Relaxed structures from a DFT study of an O vacancy in a stack of amorphous Al2O3 between TaN(001) electrodes with 4.8 more O per nm²

They can include metastable forms and reference structures, such as a clean host or a free molecule. Learned potentials proposed many of the starting structures, and made any amorphous part.

A periodic cell (Al74N65O122Ta65), relaxed in HSE06:
326
Lattice="11.2093 0 0 0 11.2093 0 0.498 0.6534 28.3626" pbc="T T T"
N 0.63 0.17 0.11
Ta 2.828 0.621 0.127
N 2.335 2.767 0.128
N 6.63 3.671 0.131
N 10.797 4.541 0.074
N 3.866 5.365 0.097
N 8.268 6.15 0.08
N 5.543 7.974 0.067
Ta 7.724 8.334 0.089
Ta 0.955 9.147 0.123
Ta 5.257 10.197 0.114
N 9.145 1.925 0.158
N 3.099 9.675 0.176
N 7.403 10.562 0.204
Ta 9.658 10.94 0.233
N 5.923 5.842 2.036
Ta 1.281 7.242 2.023
Ta 4.879 0.938 2.138
N 0.272 2.357 2.122
N 4.548 3.185 2.124
N 1.663 5.042 2.064
Ta 0.323 0.252 2.2
N 7.039 1.561 2.24
Ta 3.784 5.265 2.245
N 10.356 6.654 2.222
N 3.535 7.449 2.177
Ta 5.797 7.941 2.201
Ta 10.056 8.872 2.153
N 2.646 0.65 2.276
Ta 9.284 1.911 2.33
Ta 2.386 2.923 2.326
Ta 6.569 3.844 2.283
N 8.722 4.062 2.291
Ta 10.89 4.383 2.292
Ta 8.13 6.181 2.304
N 7.964 8.406 2.33
N 5.104 9.966 2.314
N 0.886 9.397 2.414
Ta 2.966 9.515 2.351
Ta 7.251 10.528 2.367
N 9.414 10.949 2.447
Ta 11.16 2.311 4.316
Ta 1.873 4.914 4.251
Ta 6.192 5.784 4.261
N 1.341 7.02 4.269
N 0.644 0.177 4.445
Ta 2.736 0.815 4.385
N 4.86 1.029 4.45
Ta 4.263 3.151 4.371
N 6.462 3.553 4.427
N 10.809 4.54 4.447
Ta 3.4 7.608 4.397
N 9.997 8.874 4.43
N 3.203 9.845 4.444
Ta 6.971 1.358 4.452
N 8.994 2.046 4.474
N 2.048 2.82 4.523
N 4.011 5.403 4.458
N 8.361 6.373 4.474
N 5.571 7.91 4.483
Ta 7.691 8.409 4.451
Ta 5.404 10.106 4.46
N 7.619 10.514 4.476
Ta 8.565 4.214 4.609
Ta 1.043 9.199 4.597
Ta 9.689 11.11 4.591
Ta 10.482 6.742 4.667
N 1.833 5.111 6.476
Ta 2.921 9.585 6.532
N 2.634 0.64 6.648
N 7.078 1.578 6.582
Ta 9.27 1.747 6.628
N 0.118 2.425 6.599
N 4.482 3.098 6.552
Ta 6.651 3.792 6.589
N 6.014 5.848 6.588
Ta 8.154 6.077 6.645
Ta 1.211 7.182 6.573
N 3.468 7.465 6.624
Ta 10.087 8.662 6.615
Ta 7.222 10.548 6.577
Ta 0.36 0.247 6.659
Ta 2.236 2.945 6.684
N 8.858 3.954 6.704
Ta 11.035 4.534 6.663
Ta 3.901 5.167 6.679
N 7.865 8.36 6.703
N 5.058 10.088 6.675
N 9.422 10.756 6.675
Ta 4.928 1.014 6.775
Ta 5.659 8.01 6.788
N 10.292 6.538 6.853
N 0.867 9.359 6.857
Ta 6.803 1.452 8.744
Ta 1.78 4.793 8.722
N 1.392 7.019 8.743
N 3.009 9.62 8.717
N 7.345 10.537 8.711
Ta 9.694 11.063 8.745
N 9.105 1.886 8.754
Ta 4.477 3.198 8.773
N 6.545 3.632 8.827
Ta 8.621 4.045 8.847
N 10.82 4.456 8.767
N 4.052 5.351 8.803
N 8.146 6.2 8.845
N 9.954 8.807 8.791
Ta 2.481 0.679 8.918
N 4.681 0.92 8.939
N 2.254 2.715 8.853
Ta 3.613 7.531 8.891
Ta 5.212 9.898 8.884
N 0.502 11.348 8.882
Ta 11.315 2.342 8.951
Ta 10.483 6.697 9.014
Ta 7.701 8.414 8.99
N 5.711 7.752 9.082
Ta 0.884 9.053 9.113
Ta 6.101 5.65 9.382
O 8.788 3.938 10.728
O 3.386 7.343 10.716
O 2.746 0.68 10.843
O 6.606 1.32 10.758
O 11.29 2.288 10.808
O 4.213 2.938 10.793
O 7.999 8.764 10.819
Al 4.699 1.01 10.944
O 1.802 4.829 10.867
O 10.575 6.398 10.874
O 0.857 9.191 10.907
O 4.952 10.254 10.901
O 9.702 11.141 10.856
O 6.147 5.326 11.165
Al 2.894 3.7 11.745
Al 8.9 9.869 11.802
Al 10.635 1.075 11.865
Al 0.67 5.822 11.858
Al 7.697 1.587 12.109
Al 9.589 3.907 12.256
Al 3.279 6.789 12.345
Al 4.252 9.597 12.385
O 9.357 2.145 12.578
Al 2.454 0.727 12.729
O 4.417 0.97 12.729
O 1.525 7.183 12.681
Al 0.936 9.077 12.693
Al 6.694 4.699 12.764
O 3.481 5.064 12.831
O 10.181 9.195 12.81
O 2.59 9.968 12.778
O 7.936 11.11 12.761
O 2.141 2.591 12.89
O 6.619 2.839 12.854
O 11.181 4.501 12.923
O 4.508 7.881 12.928
O 0.574 0.326 12.989
O 8.439 4.878 13.172
O 7.02 7.035 13.228
Al 5.439 1.918 13.83
Al 6.001 8.28 13.899
Al 8.429 6.432 14.014
O 5.162 9.927 13.968
Al 0.735 3.588 14.316
O 5.738 4.881 14.254
Al 3.966 4.556 14.505
O 10.015 7.09 14.469
O 7.905 9.119 14.544
Al 7.931 10.969 14.54
Al 9.959 8.985 14.577
O 0.614 9.255 14.648
O 2.662 0.422 14.764
O 6.629 1 14.814
O 4.257 2.752 14.813
Al 0.444 11.469 14.865
O 9.737 11.042 14.96
O 0.772 2.017 15.055
O 2.261 4.132 15.171
Al 3.895 10.387 15.171
Al 2.616 2.166 15.462
O 10.641 4.238 15.573
Al 6.039 5.998 15.594
O 3.997 6.101 15.607
O 7.816 6.221 15.623
Al 10.77 5.997 15.683
O 5.813 7.863 15.661
O 1.25 6.528 15.807
O 3.15 8.867 15.795
Al 1.477 8.32 15.9
Al 7.698 8.794 16.321
O 9.603 9.025 16.484
O 7.655 10.667 16.54
Al 6.326 0.705 16.554
O 4.792 11.022 16.599
Al 2.552 5.341 16.652
Al 4.241 7.737 16.656
O 0.376 11.139 16.673
Al 9.727 11.028 16.893
Al 9.757 3.456 16.986
O 8.145 4.075 17.088
O 2.533 1.882 17.233
O 9.924 6.343 17.184
O 9.659 1.706 17.257
O 6.097 5.465 17.277
O 3.954 4.253 17.355
O 6.296 2.056 17.525
Al 8.084 5.911 17.481
O 0.838 8.389 17.554
O 7.586 7.709 17.678
Al 10.326 7.953 17.74
Al 6.554 3.703 17.826
O 1.534 4.333 17.784
Al 1.551 0.511 17.89
O 3.139 6.847 17.882
O 4.964 8.78 18.001
O 2.607 10.447 18.346
Al 4.304 10.434 18.269
Al 2.961 3.251 18.423
O 10.212 3.909 18.7
Al 4.672 5.336 18.681
O 9.586 10.908 18.753
Al 1.846 7.685 18.882
Al 6.35 8.071 18.88
Al 10 1.448 18.998
Al 0.508 4.738 19.093
O 0.559 1.305 19.229
O 8.08 5.499 19.284
O 5.853 4.128 19.393
O 0.605 6.457 19.369
O 9.873 8.235 19.35
O 5.596 6.681 19.565
O 3.322 4.637 19.709
O 7.256 9.302 19.678
O 5.095 11.151 19.673
O 3.075 1.989 19.869
Al 9.012 9.699 20.027
Al 9.027 4.253 20.182
O 9.216 2.306 20.366
Al 6.6 5.47 20.518
O 1.583 8.445 20.478
Al 1.441 2.085 20.565
O 0.954 3.799 20.55
Al 11.057 7.683 20.616
Al 6.436 10.494 20.764
Al 4.332 1.126 21.008
O 8.157 10.988 21.063
O 10.074 5.299 21.295
Al 3.657 4.35 21.389
O 7.611 4.252 21.388
O 10.101 9.106 21.477
Al 8.712 1.272 21.721
O 4.97 5.49 21.711
O 7.695 6.849 21.827
O 5.866 0.62 21.864
O 5.869 9.13 21.874
Al 0.609 4.907 22.008
O 3.472 10.993 21.951
O 4.206 2.774 22.069
O 0.576 6.838 22.089
O 1.359 1.397 22.16
Al 1.76 8.17 22.352
O 2.37 4.952 22.546
O 10.143 0.613 22.554
Al 9.074 6.085 22.596
O 3.532 8.117 22.614
Al 10.696 10.111 22.747
Al 4.445 9.721 22.808
O 7.676 2.052 22.927
Al 6.87 7.996 22.85
Al 1.999 11.089 22.94
O 11.172 3.554 23.015
Al 7.429 3.784 23.049
Al 4.375 6.569 22.958
Al 11.182 1.844 23.335
Al 6.477 0.776 23.526
O 8.764 4.722 23.712
Al 4.515 3.025 23.827
O 5.835 6.98 23.836
O 9.776 7.163 23.872
O 5.965 4.104 23.977
O 7.768 8.826 24.087
O 5.574 10.328 24.098
O 1.534 7.908 24.303
O 3.137 10.31 24.347
O 5.107 1.508 24.425
O 3.871 5.707 24.418
Al 2.297 4.908 24.547
O 10.368 9.778 24.477
O 1.033 0.825 24.56
O 9.947 2.31 24.64
O 2.871 3.175 24.568
Al 10.224 4.086 24.578
O 0.481 5.276 24.582
Al 11.312 6.963 24.75
O 7.75 11.439 24.697
Al 5.54 5.534 25.107
Al 9.222 8.444 25.086
Al 6.971 9.937 25.296
Al 4.475 11.298 25.333
Al 2.468 8.963 25.37
Al 8.847 1.312 25.545
Al 2.057 1.99 25.575
Al 11.287 10.796 25.59
O 9.552 4.554 26.248
O 10.549 7.588 26.237
O 3.276 1.025 26.387
O 5.017 4.189 26.374
O 2.253 5.352 26.352
O 6.493 6.357 26.371
O 3.77 8.377 26.353
O 8.181 9.141 26.443
O 1.339 9.892 26.381
O 7.735 2.193 26.535
O 0.856 2.841 26.469
O 5.719 10.672 26.477
O 10.06 11.621 26.495
Ta 9.339 4.621 28.02
Ta 4.942 3.848 28.141
Ta 2.228 5.533 28.135
N 5.364 1.761 28.227
Ta 6.682 6.56 28.187
N 1.761 7.62 28.162
Ta 3.837 8.183 28.245
Ta 7.394 2.135 28.348
Ta 0.535 3.004 28.315
Ta 10.868 7.516 28.32
N 10.409 9.511 28.34
